Relaxed point defects in SrP3 (C2/m)

Each is one defect in a periodic cell, named by the atoms that it adds and removes. Nearby atoms may have rearranged, and its site needn't be the most stable one. Unless it was free, the lattice is the bulk crystal's, which may come from another functional.

P in place of one Sr atom (P37Sr11, charge -1), loosely relaxed in r2SCAN:
48
Lattice="-3.7057 3.721 -8.3634 2.0622 -7.442 -8.3611 -11.5357 0 -0.0047" pbc="T T T"
P -8.621 -3.726 -15.564
P -2.708 -3.708 -15.572
Sr -5.492 -3.717 -14.297
P -10.054 -3.73 -13.859
P -9.427 -1.962 -12.754
P -9.396 -5.468 -12.7
P -3.791 -1.691 -12.662
P -13.169 -1.84 -12.388
P -1.651 -5.663 -12.307
P -7.253 -5.474 -12.311
P -7.283 -1.925 -12.348
P -6.687 -3.682 -11.203
P -12.538 -0.102 -11.248
Sr -11.234 -3.739 -10.844
Sr -5.454 0.071 -10.749
Sr -3.621 -3.688 -10.368
Sr -9.434 -0.029 -10.376
P -8.097 -3.694 -9.49
P -2.341 -0.013 -9.476
P -7.614 -5.568 -8.522
P -13.362 1.858 -8.517
P 0.201 -5.681 -8.378
P -1.999 -5.609 -8.41
P -1.892 -1.852 -8.384
P -7.658 -1.835 -8.412
P -7.751 1.863 -8.42
P -11.196 -2.008 -8.302
P -5.431 -1.704 -8.265
P -5.549 1.965 -8.338
P -5.407 -5.569 -8.234
P -11.165 1.814 -8.219
P -10.724 -3.822 -7.207
P -4.96 0.118 -7.161
Sr -3.705 -3.66 -6.351
Sr -9.479 -0.064 -6.325
Sr -7.702 -3.909 -6.035
Sr -1.941 0.228 -5.983
P -0.633 -3.706 -5.512
P -6.424 0.031 -5.48
P 0.007 -1.895 -4.448
P -5.806 -1.792 -4.428
P -5.873 1.705 -4.24
P -9.383 -2.025 -4.013
P -3.666 -1.747 -3.967
P -3.11 0.018 -2.811
Sr -7.602 -0.061 -2.263
Sr -11.469 0.006 -1.871
P -4.566 -0.023 -1.125

P in place of one Sr atom (P37Sr11, charge -3), loosely relaxed in r2SCAN:
48
Lattice="-3.7057 3.721 -8.3634 2.0622 -7.442 -8.3611 -11.5357 0 -0.0047" pbc="T T T"
P -2.806 -3.479 -15.671
P -8.601 -3.754 -15.62
Sr -5.453 -3.714 -14.382
P -10.048 -3.713 -13.888
P -9.403 -1.958 -12.774
P -9.445 -5.465 -12.727
P -3.853 -1.608 -12.653
P -7.285 -5.507 -12.388
P -7.251 -1.937 -12.362
P -13.226 -1.802 -12.423
P -6.697 -3.735 -11.274
P -12.555 -0.093 -11.261
Sr -11.281 -3.645 -10.862
Sr -5.501 0.032 -10.502
Sr -3.638 -3.725 -10.436
Sr -9.431 0.015 -10.358
P -8.136 -3.774 -9.576
P -2.386 0.015 -9.499
P -7.582 -5.604 -8.561
P -2.04 -5.505 -8.46
P -7.63 -1.932 -8.507
P -1.886 -1.84 -8.465
P -13.385 1.87 -8.521
P 0.155 -5.427 -8.411
P -7.618 1.804 -8.439
P -11.197 -1.817 -8.295
P -5.377 -5.559 -8.239
P -5.451 -2.128 -8.224
P -11.18 1.771 -8.233
P -5.402 2.01 -8.172
P -4.955 -0.135 -7.324
P -10.757 -3.663 -7.239
Sr -9.423 -0.039 -6.354
Sr -3.689 -3.692 -6.335
Sr -7.682 -3.904 -6.088
Sr -1.977 0.164 -6.028
P -6.365 -0.089 -5.565
P -0.648 -3.597 -5.492
P -11.519 -1.836 -4.388
P -5.79 -1.836 -4.373
P -5.869 1.635 -4.34
P -9.361 -2.004 -4.024
P -3.719 1.742 -3.969
P -3.647 -1.778 -3.914
P -3.119 0.016 -2.783
Sr -7.6 -0.043 -2.257
Sr -11.577 0.039 -1.793
P -4.542 -0.054 -1.046

P in place of one Sr atom (P37Sr11, charge -5), loosely relaxed in r2SCAN:
48
Lattice="-3.7057 3.721 -8.3634 2.0622 -7.442 -8.3611 -11.5357 0 -0.0047" pbc="T T T"
P -8.707 -3.699 -15.619
Sr -1.658 -3.724 -14.707
Sr -5.639 -3.804 -14.311
P -10.096 -3.778 -13.855
P -9.485 -1.9 -12.857
P -3.784 -1.823 -12.822
P -7.373 -1.907 -12.357
P -7.327 -5.591 -12.343
P -1.663 -1.893 -12.316
P -1.634 -5.551 -12.245
P -6.774 -3.728 -11.265
P -12.566 -0.055 -11.294
Sr -5.53 0.011 -10.696
Sr -3.448 -3.748 -10.431
Sr -9.534 -0.214 -10.394
P -10.938 -4.847 -10.258
P -8.213 -3.679 -9.516
P -2.438 0.008 -9.518
P -7.721 -5.559 -8.497
P -7.728 1.833 -8.513
P -13.45 1.865 -8.488
P -7.6 -1.858 -8.424
P -1.974 -1.813 -8.442
P -11.222 1.901 -8.357
P -5.49 -5.552 -8.291
P -2.062 -5.618 -8.273
P 0.183 -5.443 -8.29
P -5.39 -1.807 -8.241
P -5.514 1.889 -8.216
P -11.326 -1.737 -8.148
P -4.975 0.046 -7.164
P -10.83 -3.54 -7.11
Sr -9.491 0.01 -6.399
Sr -3.771 -3.714 -6.321
Sr -7.739 -3.749 -6.003
Sr -1.933 0.004 -5.958
P -6.469 -0.034 -5.505
P -0.7 -3.632 -5.406
P -11.448 1.782 -4.616
P -5.853 -1.855 -4.425
P -5.816 1.755 -4.421
P -0.069 -1.884 -4.262
P -9.447 -1.937 -3.978
P -3.722 -1.743 -3.936
P -3.042 0.064 -2.856
Sr -7.546 -0.004 -2.392
Sr -11.554 0.112 -2.056
P -4.487 0.029 -1.108

P in place of one Sr atom (P37Sr11, charge -2, atomic moments summing to 0.4 μB), loosely relaxed in r2SCAN:
48
Lattice="-3.7057 3.721 -8.3634 2.0622 -7.442 -8.3611 -11.5357 0 -0.0047" pbc="T T T"
P -2.759 -3.659 -15.654
P -8.615 -3.729 -15.594
Sr -5.469 -3.712 -14.358
P -10.061 -3.723 -13.877
P -9.422 -1.965 -12.765
P -9.41 -5.46 -12.713
P -3.809 -1.658 -12.682
P -7.258 -5.486 -12.354
P -7.273 -1.926 -12.371
P -13.186 -1.824 -12.411
P -12.548 -0.093 -11.263
P -6.693 -3.697 -11.247
Sr -11.253 -3.704 -10.822
Sr -5.474 0.038 -10.675
Sr -3.625 -3.704 -10.404
Sr -9.442 -0.012 -10.372
P -8.114 -3.726 -9.537
P -2.366 0.012 -9.5
P -7.608 -5.585 -8.549
P -7.645 -1.879 -8.462
P -13.372 1.869 -8.522
P -1.993 -5.553 -8.444
P 0.212 -5.568 -8.375
P -1.894 -1.83 -8.43
P -7.71 1.822 -8.442
P -11.201 -1.858 -8.301
P -5.429 -1.899 -8.257
P -5.501 1.916 -8.294
P -5.402 -5.557 -8.242
P -11.171 1.801 -8.228
P -10.747 -3.71 -7.253
P -4.964 -0.017 -7.226
Sr -3.697 -3.677 -6.358
Sr -9.462 -0.046 -6.341
Sr -7.706 -3.909 -6.07
Sr -1.949 0.201 -6.01
P -0.634 -3.652 -5.519
P -6.406 -0.029 -5.513
P -0.001 -1.871 -4.415
P -5.807 -1.821 -4.405
P -5.869 1.675 -4.296
P -9.383 -2.014 -4.025
P -3.663 -1.765 -3.955
P -3.713 1.76 -3.965
P -3.12 0.011 -2.808
Sr -7.604 -0.049 -2.262
Sr -11.528 0.01 -1.839
P -4.55 -0.026 -1.087

P in place of one Sr atom (P37Sr11, charge -4, atomic moments summing to 0.3 μB), loosely relaxed in r2SCAN:
48
Lattice="-3.7057 3.721 -8.3634 2.0622 -7.442 -8.3611 -11.5357 0 -0.0047" pbc="T T T"
P -8.693 -3.701 -15.635
Sr -1.649 -3.735 -14.696
Sr -5.608 -3.818 -14.337
P -10.087 -3.767 -13.884
P -9.48 -1.933 -12.846
P -3.803 -1.763 -12.803
P -7.322 -5.542 -12.363
P -7.355 -1.955 -12.369
P -13.205 -1.846 -12.333
P -1.6 -5.568 -12.241
P -12.586 -0.048 -11.261
P -6.772 -3.74 -11.233
Sr -5.552 0.02 -10.676
Sr -3.414 -3.743 -10.429
Sr -9.54 -0.208 -10.396
P -10.959 -4.869 -10.268
P -8.227 -3.697 -9.503
P -2.453 0.013 -9.492
P -7.712 -5.571 -8.493
P -7.725 1.832 -8.521
P -13.453 1.873 -8.476
P -7.618 -1.862 -8.427
P -1.973 -1.815 -8.434
P -11.225 1.892 -8.356
P -2.068 -5.612 -8.266
P -5.482 -5.548 -8.289
P 0.166 -5.453 -8.28
P -5.404 -1.82 -8.251
P -11.323 -1.744 -8.161
P -5.513 1.889 -8.209
P -4.97 0.036 -7.178
P -10.819 -3.55 -7.134
Sr -9.504 0.011 -6.401
Sr -3.778 -3.714 -6.321
Sr -7.737 -3.746 -6.017
Sr -1.938 0.002 -5.96
P -0.707 -3.628 -5.451
P -6.466 -0.045 -5.533
P -11.458 1.827 -4.605
P -5.875 -1.834 -4.423
P -5.78 1.73 -4.411
P -0.084 -1.911 -4.258
P -9.458 -1.955 -3.979
P -3.742 -1.725 -3.937
P -3.012 0.079 -2.82
Sr -7.538 0.015 -2.385
Sr -11.537 0.104 -2.052
P -4.485 0.033 -1.107

One P vacancy (P71Sr24, charge +1), relaxed in r2SCAN:
95
Lattice="5.7679 11.1631 0.0024 -9.4736 0 -8.3658 -13.5979 0 8.3564" pbc="T T T"
P -4.977 7.442 -7.249
Sr -3.686 11.16 -6.357
Sr -7.673 3.705 -6.052
P -6.405 7.423 -5.525
P -0.353 10.985 -5.297
P -11.58 1.932 -4.407
P -11.599 5.46 -4.405
P -5.805 5.658 -4.393
P -5.84 9.185 -4.379
P -5.839 1.719 -4.329
P -15.219 1.751 -3.992
P -9.435 1.947 -3.997
P -9.454 5.466 -3.993
P -3.657 5.678 -4.006
P -3.692 9.199 -3.987
P -9.449 9.399 -3.993
P -8.864 3.711 -2.854
P -3.093 7.444 -2.859
P -8.869 11.158 -2.844
Sr -13.357 3.702 -2.343
Sr -1.831 3.724 -2.321
Sr -7.601 7.428 -2.321
Sr -1.852 11.15 -2.296
Sr -13.379 11.155 -2.295
Sr -17.315 3.725 -2.026
Sr -5.8 3.735 -1.984
Sr -11.546 7.43 -2.03
Sr -0.05 7.366 -1.97
Sr -5.79 11.154 -2.011
P 1.203 11.149 -1.158
P -16.069 0.001 -1.13
P -10.291 3.707 -1.132
P -4.518 7.432 -1.122
P -16.07 7.463 -1.129
P -3.99 1.843 -0.175
P 1.782 9.255 -0.208
P -21.314 1.829 -0.142
P -9.771 1.834 -0.121
P -15.548 1.88 -0.127
P -15.549 5.594 -0.113
P -9.772 5.585 -0.132
P -4.005 5.558 -0.112
P 1.766 5.589 -0.097
P -15.556 9.342 -0.127
P -9.782 9.288 -0.115
P -4.007 9.309 -0.122
P -1.78 1.816 0.088
P -13.333 1.851 0.113
P -7.556 1.868 0.106
P -19.084 5.586 0.067
P -13.331 5.594 0.07
P -7.56 5.567 0.122
P -1.792 5.576 0.107
P -7.566 9.318 0.099
P -1.792 9.277 0.11
P 3.98 9.332 0.13
P -19.111 1.862 0.161
P -13.352 9.272 0.194
P -12.806 3.734 1.1
P -1.266 3.694 1.097
P -7.053 7.45 1.116
P -1.271 11.154 1.117
P -12.774 11.159 1.15
Sr -11.537 7.378 1.949
Sr -11.546 0.004 1.994
Sr -5.783 3.713 2.007
Sr -17.304 3.753 1.966
Sr -0.024 7.427 2.011
Sr -15.486 0.006 2.284
Sr -9.724 3.719 2.3
Sr -3.979 7.443 2.312
Sr -15.53 7.478 2.277
Sr 1.805 11.137 2.28
P -2.694 3.693 2.822
P -14.231 3.763 2.826
P -8.48 7.468 2.847
P -2.702 11.158 2.834
P -7.893 1.753 3.983
P -13.659 2.003 3.976
P -13.651 5.54 3.958
P -7.912 5.705 3.991
P -7.885 9.223 3.978
P -2.123 9.399 3.979
P -12.582 9.605 4.173
P -17.264 1.725 4.324
P -11.509 1.998 4.359
P -11.507 5.537 4.387
P -5.763 5.694 4.377
P -5.739 9.217 4.38
P -11.215 10.982 5.287
P -10.937 3.752 5.514
P -5.164 7.452 5.517
Sr -9.64 7.496 6.063
Sr -13.654 0.001 6.335
P -12.359 3.724 7.242

One Sr vacancy (P72Sr23, charge -2), relaxed in r2SCAN:
95
Lattice="5.7679 11.1631 0.0024 -9.4736 0 -8.3658 -13.5979 0 8.3564" pbc="T T T"
P -5.01 7.459 -7.227
Sr -7.75 3.573 -6.042
P -12.191 3.741 -5.484
P -6.43 7.416 -5.492
P -0.644 11.159 -5.529
P -5.782 1.742 -4.387
P -11.585 5.513 -4.367
P -5.841 5.627 -4.399
P -11.631 2.016 -4.308
P -5.876 9.137 -4.3
P -15.17 1.758 -3.99
P -3.641 1.764 -3.967
P -9.476 1.947 -3.979
P -9.442 5.476 -3.959
P -3.694 5.685 -3.962
P -3.723 9.218 -3.973
P -9.412 9.41 -4.005
P -8.833 11.16 -2.854
P -8.897 3.694 -2.818
P -3.144 7.465 -2.821
Sr -1.84 11.156 -2.384
Sr -19.138 0.018 -2.317
Sr -13.364 3.743 -2.29
Sr -1.825 3.726 -2.291
Sr -7.602 7.42 -2.289
Sr -17.307 3.738 -1.999
Sr -5.807 3.719 -2.017
Sr -0.046 7.43 -2.008
Sr -11.537 7.454 -2.01
Sr -5.75 11.162 -2.029
P -16.042 0.003 -1.137
P -4.555 0.002 -1.13
P -10.306 3.74 -1.088
P -16.019 7.447 -1.135
P -4.548 7.433 -1.089
P -21.266 1.865 -0.159
P -4.05 1.902 -0.151
P 1.713 9.26 -0.155
P -15.534 1.875 -0.122
P -9.797 1.857 -0.083
P -15.527 5.588 -0.084
P -9.783 5.614 -0.082
P -4.023 5.561 -0.084
P 1.771 5.579 -0.088
P -15.509 9.307 -0.144
P -9.761 9.296 -0.112
P -4.025 9.314 -0.084
P -13.318 1.846 0.12
P -19.055 1.89 0.098
P -7.576 1.867 0.08
P -1.84 1.852 0.141
P -19.084 5.573 0.12
P -13.313 5.597 0.136
P -1.807 5.596 0.137
P -13.294 9.291 0.085
P -7.548 9.324 0.126
P -1.802 9.297 0.099
P 3.918 9.319 0.149
P -7.566 5.576 0.156
P -18.558 0.002 1.113
P -7.024 0.005 1.095
P -12.805 3.716 1.138
P -1.308 3.706 1.138
P -7.042 7.457 1.151
Sr -11.536 0.008 2.015
Sr -17.331 3.742 2.026
Sr -5.774 3.682 1.997
Sr -0.013 7.442 2.012
Sr -11.559 7.476 2.01
Sr 2.081 11.157 2.234
Sr -15.482 0.012 2.316
Sr -9.73 3.739 2.324
Sr -3.96 7.434 2.323
Sr -15.588 7.591 2.328
P -8.441 0.014 2.832
P -14.235 3.708 2.864
P -8.466 7.481 2.881
P -7.846 1.771 3.982
P -13.637 1.949 4.015
P -13.686 5.502 3.968
P -7.901 5.699 3.995
P -7.865 9.237 4.036
P -13.6 9.409 3.963
P -2.089 9.415 3.971
P -11.483 1.989 4.36
P -11.529 5.522 4.358
P -5.748 5.665 4.353
P -5.71 9.195 4.382
P -11.46 9.41 4.384
P -16.678 0.005 5.541
P -10.914 3.766 5.481
P -5.138 7.414 5.496
Sr -9.66 7.454 6.08
Sr -13.663 0.003 6.59
P -12.317 3.725 7.218
